Relaxed point defects in Sn4B2O11 (P2)

Each is one defect in a periodic cell, named by the atoms that it adds and removes. Nearby atoms may have rearranged, and its site needn't be the most stable one. Unless it was free, the lattice is the bulk crystal's, which may come from another functional.

O in place of one Sn atom (B12O67Sn23, charge -4), loosely relaxed in r2SCAN:
102
Lattice="-6.2616 0 -9.0972 7.1319 0 -8.9488 6.6967 -9.6648 0.0742" pbc="T T T"
Sn 5.847 -8.001 -16.375
O 3.869 -4.74 -16.419
O 1.217 -1.517 -16.383
Sn 2.538 -3.125 -16.286
O 5.763 -9.612 -15.028
O 5.78 -6.339 -15.004
O 2.716 -3.303 -14.293
O 2.63 -0.19 -14.268
O 2.866 -6.368 -14.163
B 6.122 -9.41 -13.676
B 6.134 -6.144 -13.647
O 0.654 -2.311 -13.583
O 7.326 -8.751 -13.476
O 7.348 -5.494 -13.45
B 1.858 -2.958 -13.356
B 1.881 -6.14 -13.311
B 8.533 -9.405 -13.247
O -1.381 -0.154 -12.79
O 5.347 -6.556 -12.676
O 5.311 -3.28 -12.749
O 2.165 -3.191 -11.995
O 8.865 -9.586 -11.885
O 2.08 -6.412 -11.933
O 8.854 -6.396 -11.849
Sn -1.248 -3.201 -10.802
O -2.58 -1.653 -10.829
O 0.089 -1.612 -10.808
Sn 5.419 -9.647 -10.706
O 4.118 -8.029 -10.726
O 6.777 -8.047 -10.722
Sn 5.446 -6.432 -10.66
O 0.074 -4.799 -10.676
O 4.125 -4.787 -10.713
O 6.786 -4.768 -10.716
Sn 5.446 -3.201 -10.739
O 6.759 -1.574 -10.65
Sn 12.112 -9.624 -10.626
Sn 2.114 -8.032 -10.555
Sn 2.113 -4.814 -10.579
Sn 2.109 -1.591 -10.647
O 4.142 -1.611 -10.607
Sn 8.802 -4.802 -10.492
Sn 8.765 -8.027 -10.419
O 10.807 -8.002 -10.449
O 2.066 -3.188 -9.372
O -4.639 -0.007 -9.433
O 2.183 -0.046 -9.368
O 2.046 -6.412 -9.342
O 8.771 -3.176 -9.282
O 8.772 -6.389 -9.207
O -1.376 -0.086 -8.859
O -1.267 -6.386 -8.681
O 5.485 -6.352 -8.728
O -1.21 -3.171 -8.727
O 5.475 -3.212 -8.654
O 12.1 -9.635 -8.55
O 7.352 -8.444 -7.736
O 3.374 -4.79 -7.514
O -3.302 -1.587 -7.48
Sn -1.234 -1.439 -7.504
O 3.359 -8.034 -7.415
Sn 5.459 -4.932 -7.419
Sn -1.227 -4.744 -7.446
O 0.816 -1.66 -7.363
O 3.417 -1.612 -7.369
Sn 5.453 -1.605 -7.404
O 0.712 -8.016 -7.322
O 0.797 -4.849 -7.332
O 7.506 -4.681 -7.261
Sn 2.11 -3.234 -7.275
Sn 2.177 -9.586 -7.249
O 10.073 -8.002 -7.25
Sn 2.194 -6.464 -7.228
Sn 2.114 -0.03 -7.246
Sn 8.838 -6.309 -7.076
O 7.216 -7.409 -6.716
O -1.293 -3.158 -6.114
O 5.329 -3.105 -6.025
O -1.381 -0.281 -5.936
O 4.988 -5.898 -5.78
O 2.257 -3.401 -5.27
O 2.206 -6.609 -5.211
O 2.227 -0.108 -5.248
B -0.986 -2.926 -4.765
B 5.698 -2.963 -4.688
B 5.61 -9.503 -4.639
B 5.633 -6.016 -4.616
O 6.956 -5.527 -4.541
O 0.246 -2.325 -4.522
O 6.836 -8.866 -4.38
B 1.401 -6.185 -4.265
B 1.433 -3.003 -4.318
B 8.056 -9.436 -4.224
O 4.935 -3.42 -3.704
O -1.95 -0.038 -3.692
O 5.001 -6.599 -3.581
O 1.752 -3.204 -2.957
O 8.442 -9.623 -2.864
Sn 5.025 -6.426 -1.644
O 3.705 -4.817 -1.569
Sn 1.671 -1.583 -1.602
O 6.328 -8.049 -1.504

O in place of one Sn atom (B12O67Sn23, charge -1, atomic moments summing to 0.9 μB), loosely relaxed in r2SCAN:
102
Lattice="-6.2616 0 -9.0972 7.1319 0 -8.9488 6.6967 -9.6648 0.0742" pbc="T T T"
Sn 5.835 -8.004 -16.415
O 3.865 -4.739 -16.413
O 1.222 -1.525 -16.364
Sn 2.548 -3.121 -16.28
O 5.751 -6.35 -15.06
O 5.742 -9.58 -15.036
O 2.599 -6.612 -14.304
O 2.706 -3.357 -14.293
O 2.66 -0.176 -14.277
B 6.113 -9.392 -13.68
B 6.099 -6.174 -13.708
O 7.334 -8.776 -13.466
O 7.304 -5.542 -13.453
O 0.688 -2.31 -13.518
B 8.547 -9.423 -13.256
B 1.81 -6.178 -13.321
B 1.89 -2.976 -13.327
O 5.26 -6.592 -12.773
O -1.41 -0.117 -12.797
O 5.336 -3.379 -12.687
O 2.2 -6.393 -11.974
O 2.241 -3.192 -11.97
O 8.892 -9.602 -11.884
O 8.865 -6.364 -11.878
Sn 5.472 -6.447 -10.805
Sn -1.235 -3.185 -10.771
O 0.108 -1.599 -10.802
Sn 5.456 -9.649 -10.733
Sn 12.151 -9.624 -10.672
O 6.797 -8.012 -10.707
O 0.084 -4.788 -10.665
Sn 5.457 -3.215 -10.688
O -2.552 -1.598 -10.713
Sn 2.127 -8.018 -10.567
O 4.173 -8.013 -10.597
Sn 2.124 -4.805 -10.593
O 6.773 -4.84 -10.603
Sn 2.125 -1.58 -10.608
O 4.158 -1.6 -10.574
O 6.767 -1.593 -10.63
Sn 8.826 -8 -10.524
O 10.841 -8.021 -10.482
O 4.183 -4.868 -10.526
Sn 8.828 -4.781 -10.508
O 2.061 -9.653 -9.368
O 2.043 -6.4 -9.356
O 2.098 -3.191 -9.356
O 8.76 -9.625 -9.267
O 8.799 -6.392 -9.253
O 8.756 -3.172 -9.272
O -1.039 -0.08 -8.832
O -1.287 -6.382 -8.69
O -1.196 -3.141 -8.695
O 12.109 -9.622 -8.576
O 5.499 -3.221 -8.6
O 5.824 -6.53 -8.533
O 5.984 -7.695 -7.777
O 3.357 -8.024 -7.477
O 3.42 -4.812 -7.484
Sn -1.219 -4.737 -7.455
O -3.291 -1.557 -7.49
O 7.351 -7.862 -7.413
O 0.816 -1.626 -7.355
O 3.423 -1.602 -7.386
Sn 5.458 -1.552 -7.393
Sn -1.254 -1.477 -7.424
Sn 2.154 -9.568 -7.255
O 0.706 -8.011 -7.324
O 10.002 -8.02 -7.307
O 0.81 -4.831 -7.332
Sn 2.121 -3.227 -7.271
Sn 2.096 -0.036 -7.282
Sn 2.165 -6.469 -7.245
Sn 8.844 -6.307 -7.177
Sn 5.443 -4.776 -7.243
O 7.498 -4.741 -7.247
O -1.327 -3.162 -6.07
O 5.362 -3.075 -5.981
O -1.229 -0.093 -6.038
O 5.157 -6.101 -5.848
O 2.262 -3.378 -5.268
O 2.175 -0.074 -5.3
O 2.215 -6.574 -5.239
B 5.678 -9.427 -4.678
B -0.991 -2.967 -4.713
B 5.631 -6.042 -4.584
B 5.722 -2.924 -4.62
O 0.229 -2.336 -4.506
O 6.865 -8.709 -4.379
O 6.909 -5.464 -4.392
B 1.393 -6.178 -4.298
B 1.434 -2.985 -4.315
B 8.065 -9.352 -4.238
O -1.855 -0.119 -3.756
O 4.907 -3.351 -3.673
O 4.899 -6.554 -3.592
O 8.468 -9.588 -2.891
O 1.763 -3.184 -2.947
O 6.344 -8.029 -1.551
Sn 5.034 -6.412 -1.65
Sn 1.683 -1.566 -1.597
O 3.723 -4.791 -1.541

O in place of one Sn atom (B12O67Sn23, charge -3, atomic moments summing to 0.9 μB), loosely relaxed in r2SCAN:
102
Lattice="-6.2616 0 -9.0972 7.1319 0 -8.9488 6.6967 -9.6648 0.0742" pbc="T T T"
Sn 5.824 -8.006 -16.377
O 3.874 -4.731 -16.414
O 1.223 -1.517 -16.372
Sn 2.544 -3.119 -16.284
O 5.725 -9.607 -15.023
O 5.736 -6.354 -15.006
O 2.712 -3.32 -14.294
O 2.638 -0.196 -14.268
O 2.758 -6.488 -14.234
B 6.103 -9.416 -13.668
B 6.104 -6.163 -13.647
O 0.656 -2.317 -13.576
O 7.32 -8.779 -13.48
O 7.327 -5.529 -13.464
B 1.861 -2.961 -13.352
B 8.531 -9.423 -13.251
B 1.845 -6.166 -13.319
O -1.398 -0.15 -12.776
O 5.308 -6.553 -12.673
O 5.295 -3.277 -12.746
O 2.123 -6.409 -11.954
O 2.179 -3.185 -11.991
O 8.872 -9.595 -11.885
O 8.862 -6.38 -11.86
Sn -1.243 -3.188 -10.794
O 0.096 -1.605 -10.809
Sn 5.448 -9.631 -10.695
O 4.133 -8.032 -10.677
O 6.795 -8.03 -10.731
Sn 5.451 -6.421 -10.66
O 0.075 -4.794 -10.678
O 4.132 -4.782 -10.683
O 6.797 -4.757 -10.738
Sn 5.45 -3.194 -10.74
O -2.56 -1.615 -10.731
O 6.763 -1.57 -10.651
Sn 12.127 -9.621 -10.629
Sn 2.123 -8.027 -10.56
Sn 2.117 -4.81 -10.592
Sn 2.11 -1.587 -10.633
O 4.141 -1.6 -10.591
Sn 8.786 -8.017 -10.476
O 10.818 -8.004 -10.457
Sn 8.807 -4.789 -10.504
O 2.049 -9.662 -9.358
O 2.044 -6.406 -9.352
O 2.065 -3.189 -9.37
O 2.15 -0.015 -9.352
O 8.765 -3.172 -9.277
O 8.756 -6.395 -9.217
O -1.188 -0.037 -8.812
O -1.298 -6.395 -8.674
O 5.559 -6.344 -8.722
O -1.199 -3.165 -8.714
O 5.492 -3.203 -8.653
O 12.084 -9.63 -8.544
O 7.296 -8.429 -7.749
O 3.374 -4.798 -7.506
O -3.296 -1.575 -7.493
Sn -1.241 -1.458 -7.478
O 3.355 -8.043 -7.437
Sn 5.441 -4.907 -7.424
Sn -1.223 -4.753 -7.445
O 0.823 -1.669 -7.357
O 3.427 -1.641 -7.373
Sn 5.461 -1.598 -7.399
O 0.7 -8.016 -7.317
O 10 -8.016 -7.28
O 0.795 -4.866 -7.331
O 7.506 -4.694 -7.251
Sn 2.103 -3.257 -7.276
Sn 2.131 -0.086 -7.261
Sn 2.162 -9.575 -7.246
Sn 2.194 -6.477 -7.236
Sn 8.832 -6.274 -7.128
O 7.178 -7.509 -6.755
O -1.286 -3.161 -6.106
O 5.34 -3.118 -6.025
O -1.299 -0.235 -5.955
O 5.049 -5.98 -5.828
O 2.25 -3.404 -5.272
O 2.189 -0.097 -5.273
O 2.209 -6.606 -5.22
B -0.987 -2.932 -4.751
B 5.697 -2.962 -4.68
B 5.629 -9.484 -4.634
B 5.62 -6.022 -4.619
O 6.935 -5.51 -4.494
O 0.243 -2.335 -4.497
O 6.838 -8.822 -4.331
B 1.394 -6.189 -4.28
B 1.441 -2.994 -4.311
B 8.056 -9.413 -4.217
O 4.914 -3.391 -3.699
O -1.942 -0.053 -3.706
O 4.949 -6.566 -3.591
O 1.794 -3.177 -2.953
O 8.477 -9.615 -2.872
Sn 5.024 -6.414 -1.644
O 3.707 -4.8 -1.551
Sn 1.676 -1.571 -1.596
O 6.329 -8.034 -1.518

O in place of one Sn atom (B12O67Sn23, charge +1, atomic moments summing to 0.8 μB), loosely relaxed in r2SCAN:
102
Lattice="-6.2616 0 -9.0972 7.1319 0 -8.9488 6.6967 -9.6648 0.0742" pbc="T T T"
Sn 5.852 -8.003 -16.448
O 3.869 -4.745 -16.394
O 1.213 -1.551 -16.359
Sn 2.551 -3.138 -16.27
O 5.783 -9.569 -15.083
O 5.792 -6.384 -15.084
O 2.561 -6.627 -14.307
O 2.692 -3.332 -14.276
O 2.703 -0.113 -14.281
B 6.13 -9.395 -13.726
B 6.119 -6.211 -13.726
B -0.539 -2.894 -13.688
O 7.341 -8.779 -13.48
O 7.326 -5.59 -13.458
O 0.683 -2.263 -13.486
B 8.559 -9.41 -13.254
B 1.793 -6.169 -13.318
B 1.881 -2.948 -13.306
O -1.418 -0.144 -12.873
O 5.252 -6.615 -12.808
O 5.334 -3.389 -12.665
O 2.206 -6.376 -11.967
O 8.886 -9.609 -11.884
O 8.901 -6.373 -11.885
O 2.218 -3.175 -11.943
Sn 5.47 -6.427 -10.85
Sn 5.431 -9.628 -10.837
Sn 12.147 -9.628 -10.686
O 6.78 -8.011 -10.72
Sn -1.255 -3.189 -10.743
Sn 5.462 -3.204 -10.672
O -2.558 -1.569 -10.719
O 0.082 -1.561 -10.715
Sn 2.105 -8.007 -10.617
O 4.171 -8.014 -10.566
O 0.084 -4.79 -10.641
Sn 2.12 -4.799 -10.565
O 6.771 -4.838 -10.617
Sn 2.133 -1.57 -10.584
O 4.159 -1.594 -10.563
O 6.773 -1.577 -10.604
Sn 8.825 -8.002 -10.529
O 10.842 -8.027 -10.477
O 4.179 -4.864 -10.521
Sn 8.821 -4.782 -10.507
O 2.113 -9.606 -9.341
O 2.103 -6.436 -9.32
O 2.092 -3.181 -9.33
O 8.762 -3.175 -9.259
O 8.752 -9.611 -9.245
O 8.767 -6.403 -9.246
O -0.905 -0.194 -8.89
O -1.261 -6.388 -8.701
O -1.209 -3.134 -8.672
O 12.135 -9.622 -8.587
O 5.493 -3.238 -8.585
O 5.828 -6.483 -8.548
O 6.008 -7.683 -7.895
O 3.434 -8.027 -7.47
Sn -1.232 -4.752 -7.46
O -3.294 -1.551 -7.499
O 0.775 -8.012 -7.351
O 7.267 -7.824 -7.376
O 3.419 -4.814 -7.439
O 3.431 -1.61 -7.383
Sn 5.455 -1.563 -7.408
Sn -1.259 -1.528 -7.356
O 10.001 -8.012 -7.306
O 0.791 -4.802 -7.33
O 0.809 -1.599 -7.308
Sn 2.144 -0.045 -7.266
Sn 2.091 -9.631 -7.242
Sn 2.1 -6.396 -7.234
Sn 8.855 -6.298 -7.173
Sn 5.445 -4.757 -7.197
O 7.5 -4.745 -7.225
Sn 2.118 -3.213 -7.246
O -1.371 -0.022 -6.096
O -1.339 -3.183 -6.047
O 5.371 -3.066 -5.956
O 5.216 -6.188 -5.886
O 2.235 -6.628 -5.257
O 2.251 -3.384 -5.251
O 2.22 -0.081 -5.288
B 5.641 -9.416 -4.724
B -0.994 -2.978 -4.686
B 5.623 -6.076 -4.594
O 6.865 -8.749 -4.49
O 0.219 -2.327 -4.501
O 6.881 -5.471 -4.362
B 8.064 -9.375 -4.261
B 1.42 -6.212 -4.3
B 1.425 -2.979 -4.298
O -1.843 -0.117 -3.775
O 4.854 -6.553 -3.617
O 4.911 -3.324 -3.643
O 8.421 -9.588 -2.896
O 1.753 -3.176 -2.932
Sn 5.017 -6.402 -1.669
O 6.337 -8.018 -1.588
Sn 1.677 -1.565 -1.574
O 3.713 -4.79 -1.521

B in place of one O atom (B13O65Sn24, charge +1), loosely relaxed in r2SCAN:
102
Lattice="-6.2616 0 -9.0972 7.1319 0 -8.9488 6.6967 -9.6648 0.0742" pbc="T T T"
Sn 5.904 -8.009 -16.431
Sn 2.57 -3.153 -16.419
O 1.189 -1.647 -16.389
O 3.846 -4.746 -16.299
O 5.818 -9.612 -15.051
O 5.822 -6.377 -15.048
O 2.727 -6.521 -14.246
O 2.801 -2.328 -14.212
B 2.596 -0.947 -14.231
B 6.125 -9.468 -13.688
B 6.159 -6.196 -13.683
O 0.587 -2.592 -13.612
O 7.382 -5.578 -13.46
O 7.399 -8.956 -13.402
B 1.864 -6.195 -13.298
B 1.844 -2.758 -13.209
B 1.791 -0.016 -13.096
O -1.418 -0.149 -12.81
O 5.329 -6.598 -12.736
O 5.3 -3.339 -12.747
O 2.253 -3.125 -11.969
O 2.201 -6.394 -11.94
O 8.925 -6.405 -11.878
O 8.958 -9.576 -11.74
O 0.093 -4.79 -10.768
Sn -1.245 -3.195 -10.81
O 0.119 -1.578 -10.782
Sn 5.458 -9.623 -10.744
Sn 12.145 -9.619 -10.671
O 6.792 -8.011 -10.653
Sn 5.455 -6.408 -10.746
O 6.78 -4.799 -10.694
Sn 5.466 -3.19 -10.749
O -2.527 -1.579 -10.667
O 6.774 -1.559 -10.683
Sn 2.12 -8.01 -10.562
O 4.16 -8.02 -10.583
Sn 2.118 -4.806 -10.575
O 4.147 -4.802 -10.62
Sn 8.821 -4.788 -10.581
O 4.161 -1.584 -10.566
O 10.85 -8.01 -10.48
Sn 8.821 -7.966 -10.429
Sn 2.144 -1.555 -10.445
O 2.076 -9.63 -9.317
O 2.06 -6.403 -9.322
O 2.077 -3.211 -9.313
O 8.736 -3.2 -9.338
O 8.765 -9.592 -9.181
O 8.765 -6.341 -9.217
O 5.55 -9.62 -8.665
O -1.215 -6.383 -8.719
O 5.561 -6.385 -8.656
O -1.126 -3.209 -8.745
O 5.492 -3.208 -8.668
O 12.184 -9.629 -8.579
O -3.21 -1.663 -7.688
Sn -1.228 -4.777 -7.457
Sn -1.206 -1.581 -7.512
O 3.457 -7.977 -7.448
Sn 5.479 -8.003 -7.408
O 3.415 -4.818 -7.398
Sn 5.45 -4.791 -7.392
O 3.408 -1.578 -7.401
Sn 5.436 -1.582 -7.42
O 0.803 -8.016 -7.335
O 10.127 -8.001 -7.281
O 0.801 -4.798 -7.304
O 0.817 -1.573 -7.327
Sn 2.202 -9.616 -7.244
O 7.502 -7.997 -7.205
Sn 2.116 -6.41 -7.237
Sn 2.129 -3.2 -7.224
Sn 8.829 -9.614 -7.12
Sn 8.824 -6.393 -7.137
O 7.516 -4.724 -7.124
O -1.323 -3.142 -6.106
O 5.32 -9.62 -6.043
O 5.375 -6.384 -6.024
O 5.224 -3.194 -6.035
O 2.262 -6.672 -5.249
O 2.261 -3.373 -5.249
O 2.257 -0.136 -5.22
B 5.648 -9.432 -4.674
B 5.696 -6.209 -4.654
B 5.568 -3.089 -4.678
B -0.989 -2.949 -4.743
O 0.222 -2.311 -4.526
O 6.869 -8.831 -4.429
O 6.909 -5.58 -4.423
B 1.452 -6.238 -4.298
B 1.432 -2.955 -4.311
B 8.1 -9.425 -4.207
O -1.923 -0.126 -3.809
O 4.857 -6.596 -3.707
O 4.754 -3.386 -3.692
O 1.766 -3.142 -2.952
O 8.453 -9.591 -2.846
Sn 5.022 -6.407 -1.715
O 6.341 -8.019 -1.632
O 3.72 -4.807 -1.556
Sn 1.691 -1.55 -1.584

B in place of one O atom (B13O65Sn24, charge +3), loosely relaxed in r2SCAN:
102
Lattice="-6.2616 0 -9.0972 7.1319 0 -8.9488 6.6967 -9.6648 0.0742" pbc="T T T"
Sn 5.817 -7.983 -16.44
O 3.801 -4.821 -16.392
O 1.202 -1.542 -16.383
Sn 2.522 -3.197 -16.265
O 5.848 -9.558 -15.122
O 5.762 -6.427 -14.987
O 2.623 -6.595 -14.293
O 2.659 -3.339 -14.27
O 2.774 -0.127 -14.126
B 6.162 -9.396 -13.785
B -0.545 -2.9 -13.725
B 6.113 -6.251 -13.618
O 7.362 -8.787 -13.478
O 0.663 -2.235 -13.503
O 7.33 -5.608 -13.434
B 1.87 -6.114 -13.331
B 1.862 -2.923 -13.302
B 8.564 -9.408 -13.163
O -1.426 -0.149 -12.963
O 5.322 -3.365 -12.675
O 5.317 -6.672 -12.623
O 2.273 -6.338 -11.972
O 8.907 -6.402 -11.87
O 2.212 -3.132 -11.937
O 8.81 -9.598 -11.802
Sn -0.972 -0.053 -11.081
Sn -1.216 -3.219 -10.757
O -2.475 -1.518 -10.755
Sn 2.011 -7.907 -10.716
Sn 5.555 -6.338 -10.654
Sn 5.501 -3.159 -10.705
Sn 12.143 -9.621 -10.643
O 6.763 -8.033 -10.607
O 0.119 -4.814 -10.644
Sn 2.167 -4.756 -10.569
O 4.2 -4.796 -10.572
O 6.835 -4.747 -10.622
O 0.14 -1.63 -10.648
O 4.196 -1.572 -10.561
O 6.86 -1.506 -10.584
Sn 8.843 -7.995 -10.461
O 10.859 -8.012 -10.497
Sn 8.857 -4.784 -10.503
Sn 2.184 -1.571 -10.535
O 4.116 -8.246 -10.387
B 3.913 -9.147 -9.326
O 2.184 -6.44 -9.336
O 8.727 -6.391 -9.251
O 2.106 -3.178 -9.307
O 8.855 -3.138 -9.269
O 8.744 -9.616 -9.234
O 2.56 -9.49 -9.206
O 5.071 -9.614 -8.738
O -1.204 -6.385 -8.686
O -1.288 -3.166 -8.674
O 12.176 -9.599 -8.578
O 5.454 -6.368 -8.613
O 5.478 -3.139 -8.643
O 0.849 -8.031 -7.386
Sn -1.306 -4.793 -7.408
O 3.381 -4.774 -7.387
Sn 5.418 -4.712 -7.374
O -3.328 -1.559 -7.368
Sn -1.307 -1.596 -7.376
O 0.712 -1.542 -7.39
O 3.354 -1.534 -7.375
Sn 5.392 -1.539 -7.408
O 10.031 -8.009 -7.317
O 0.743 -4.781 -7.335
O 7.451 -4.761 -7.284
Sn 8.714 -9.592 -7.152
O 7.32 -8.013 -7.249
Sn 5.217 -7.869 -7.151
Sn 8.707 -6.411 -7.175
Sn 2.059 -6.341 -7.235
Sn 2.075 -3.152 -7.246
Sn -4.669 -0.004 -7.112
O -1.343 -3.188 -6.042
O 5.368 -3.08 -5.996
O -1.297 -0.001 -6.049
O 5.375 -6.186 -5.92
O 2.246 -6.635 -5.256
O 2.233 -3.385 -5.279
O 2.197 -0.156 -5.239
B -0.992 -2.977 -4.685
B 5.7 -9.448 -4.604
B 5.729 -6.039 -4.562
O 0.218 -2.322 -4.489
O 6.882 -8.755 -4.355
B 1.423 -6.226 -4.286
O 6.948 -5.412 -4.348
B 1.426 -2.982 -4.32
B 8.096 -9.395 -4.214
O 4.92 -3.338 -3.662
O -1.84 -0.169 -3.741
O 4.933 -6.546 -3.639
O 1.8 -3.19 -2.964
O 8.483 -9.56 -2.825
Sn 5.009 -6.389 -1.662
Sn 1.75 -1.613 -1.659
O 6.318 -8.02 -1.541
O 3.734 -4.796 -1.54

B in place of one O atom (B13O65Sn24, charge +5), loosely relaxed in r2SCAN:
102
Lattice="-6.2616 0 -9.0972 7.1319 0 -8.9488 6.6967 -9.6648 0.0742" pbc="T T T"
Sn 5.889 -7.975 -16.5
O 1.145 -1.68 -16.462
O 3.825 -4.788 -16.397
Sn 2.483 -3.251 -16.275
O 6.069 -9.608 -15.213
O 5.823 -6.427 -15.009
O 2.693 -6.582 -14.276
O 2.615 -3.378 -14.281
O 2.611 -0.009 -14.24
B 6.067 -9.538 -13.861
B 6.153 -6.277 -13.631
O 0.63 -2.256 -13.508
O 7.357 -5.62 -13.422
B 1.863 -6.159 -13.345
B 1.833 -2.941 -13.31
O 7.173 -9.007 -13.168
O -1.647 -0.276 -13.168
B 8.52 -9.428 -13.135
O 5.324 -3.401 -12.681
O 5.38 -6.767 -12.638
O 2.238 -6.339 -11.966
O 8.979 -6.391 -11.893
O 2.19 -3.121 -11.941
O 8.968 -9.563 -11.826
Sn 5.792 -9.543 -11.333
Sn 12.145 -9.62 -10.655
Sn 2.068 -7.919 -10.683
Sn 5.547 -6.361 -10.664
O 0.155 -4.798 -10.681
Sn -1.113 -3.191 -10.72
Sn 5.497 -3.189 -10.712
O 0.092 -1.482 -10.725
O 4.207 -4.83 -10.583
O 6.847 -4.784 -10.602
Sn 2.191 -4.75 -10.576
O 4.199 -1.59 -10.55
Sn 2.182 -1.546 -10.559
O 6.807 -1.538 -10.566
O 4.176 -8.334 -10.484
O 6.813 -8.009 -10.524
Sn 8.892 -4.77 -10.526
O -2.539 -1.089 -10.456
Sn 8.915 -7.975 -10.447
O 10.914 -7.992 -10.443
B 3.964 -9.527 -9.543
O 2.204 -6.428 -9.301
O 2.053 -3.15 -9.316
O 8.882 -3.126 -9.284
O 8.818 -9.614 -9.235
O 2.502 -9.489 -9.208
O 8.819 -6.366 -9.244
O -1.138 -6.336 -8.69
O -1.293 -3.086 -8.684
O 12.231 -9.623 -8.591
O 5.309 -6.46 -8.588
O 5.433 -3.239 -8.641
O 4.954 -9.475 -8.497
Sn 5.377 -1.611 -7.471
O 0.92 -8.018 -7.408
O 3.334 -4.771 -7.372
Sn -1.321 -4.741 -7.409
O 3.377 -1.56 -7.361
O 0.691 -1.462 -7.359
O 7.571 -8.014 -7.324
O 10.144 -8.024 -7.28
Sn 5.646 -7.938 -7.289
O 7.432 -4.853 -7.288
Sn 5.376 -4.773 -7.325
O 0.688 -4.677 -7.338
O -3.389 -1.568 -7.337
Sn -1.349 -1.538 -7.345
Sn 8.839 -9.614 -7.155
Sn 8.854 -6.398 -7.158
Sn 1.922 -6.228 -7.243
Sn 2.037 -3.106 -7.244
Sn -4.826 -0.12 -7.219
O 5.237 -9.467 -5.998
O 5.291 -6.4 -5.984
O -1.356 -3.13 -6.041
O 5.326 -3.133 -5.969
O 2.242 -6.648 -5.313
O 2.219 -3.359 -5.285
O 2.169 -0.145 -5.244
B -0.994 -2.961 -4.672
B 5.64 -9.323 -4.62
B 5.684 -6.19 -4.606
B 5.663 -2.888 -4.606
O 6.86 -8.685 -4.464
O 0.212 -2.308 -4.454
O 6.896 -5.554 -4.444
B 1.464 -6.222 -4.299
B 1.437 -2.938 -4.313
B 8.047 -9.377 -4.24
O -1.836 -0.145 -3.758
O 4.859 -6.575 -3.658
O 4.836 -3.198 -3.601
O 1.863 -3.123 -2.958
O 8.368 -9.567 -2.845
Sn 5.036 -6.37 -1.683
Sn 1.664 -1.577 -1.652
O 6.35 -8.005 -1.556
O 3.784 -4.74 -1.529

B in place of one O atom (B13O65Sn24, charge -1), loosely relaxed in r2SCAN:
102
Lattice="-6.2616 0 -9.0972 7.1319 0 -8.9488 6.6967 -9.6648 0.0742" pbc="T T T"
Sn 5.849 -8.011 -16.417
O 3.858 -4.807 -16.416
O 1.221 -1.595 -16.377
Sn 2.555 -3.205 -16.268
O 5.768 -9.625 -15.029
O 5.752 -6.356 -15.028
O 2.684 -6.589 -14.29
O 2.675 -3.394 -14.277
O 2.57 -0.35 -14.185
B 6.096 -9.416 -13.671
B 6.098 -6.173 -13.671
O 0.647 -2.328 -13.533
O 7.311 -8.794 -13.424
O 7.306 -5.53 -13.445
B 1.89 -6.165 -13.322
B 1.862 -2.966 -13.329
B 8.497 -9.476 -13.193
O -1.445 -0.115 -12.79
O 5.286 -6.598 -12.712
O 5.296 -3.344 -12.736
O 2.244 -6.386 -11.975
O 2.209 -3.149 -11.966
O 8.845 -6.373 -11.851
O 8.867 -9.59 -11.833
Sn -1.243 -3.185 -10.816
O 0.086 -1.584 -10.775
Sn 5.455 -9.633 -10.73
Sn 12.144 -9.622 -10.668
Sn 5.462 -6.393 -10.729
O 0.076 -4.784 -10.738
O 6.784 -4.766 -10.694
Sn 5.455 -3.174 -10.742
O -2.54 -1.585 -10.657
O 6.777 -1.561 -10.665
Sn 2.104 -8.004 -10.6
O 6.777 -8.014 -10.638
Sn 2.117 -4.778 -10.614
O 4.157 -4.789 -10.598
Sn 2.114 -1.564 -10.578
O 4.147 -1.574 -10.609
O 4.157 -8.013 -10.501
Sn 8.81 -8.001 -10.491
O 10.84 -8.011 -10.539
Sn 8.811 -4.774 -10.511
O 2.05 -9.621 -9.356
O 2.011 -6.382 -9.392
O 2.069 -3.181 -9.346
O 8.766 -3.179 -9.263
O 8.782 -9.624 -9.241
O 8.779 -6.392 -9.248
O -1.073 -0.036 -8.758
O -1.246 -6.395 -8.733
O 5.633 -6.333 -8.684
O -1.182 -3.201 -8.731
O 5.511 -3.165 -8.662
O 12.14 -9.632 -8.589
Sn -1.244 -4.795 -7.467
O -3.265 -1.672 -7.453
Sn -1.242 -1.591 -7.465
Sn 5.572 -8.017 -7.446
Sn 5.443 -4.769 -7.398
O 3.421 -4.719 -7.412
O 3.424 -1.579 -7.39
Sn 5.452 -1.56 -7.401
O 0.676 -8.022 -7.299
B 3.464 -8.029 -7.28
O 7.539 -8.019 -7.253
O 10.099 -8.024 -7.306
O 0.79 -4.792 -7.33
O 7.497 -4.783 -7.257
Sn 2.12 -3.178 -7.251
O 0.812 -1.599 -7.343
Sn 8.824 -9.654 -7.169
Sn 2.081 -6.38 -7.243
Sn 8.821 -6.389 -7.174
Sn -4.614 -0.019 -7.245
O -1.289 -3.19 -6.093
O -1.165 -0.06 -6.069
O 5.435 -6.274 -5.99
O 5.372 -3.137 -6.027
O 2.241 -3.359 -5.254
O 2.252 -0.146 -5.259
O 2.198 -6.594 -5.206
B -0.988 -2.968 -4.73
B 5.696 -2.954 -4.662
B 5.759 -9.446 -4.648
B 5.742 -6.098 -4.639
O 0.214 -2.316 -4.492
O 6.937 -8.743 -4.389
O 6.963 -5.473 -4.389
B 1.379 -6.187 -4.265
B 1.431 -2.953 -4.295
B 8.15 -9.389 -4.22
O -1.816 -0.119 -3.785
O 4.907 -6.521 -3.699
O 4.859 -3.344 -3.715
O 8.513 -9.588 -2.868
O 1.78 -3.14 -2.935
Sn 5.019 -6.4 -1.711
O 6.327 -8.015 -1.635
O 3.71 -4.795 -1.584
Sn 1.685 -1.554 -1.559
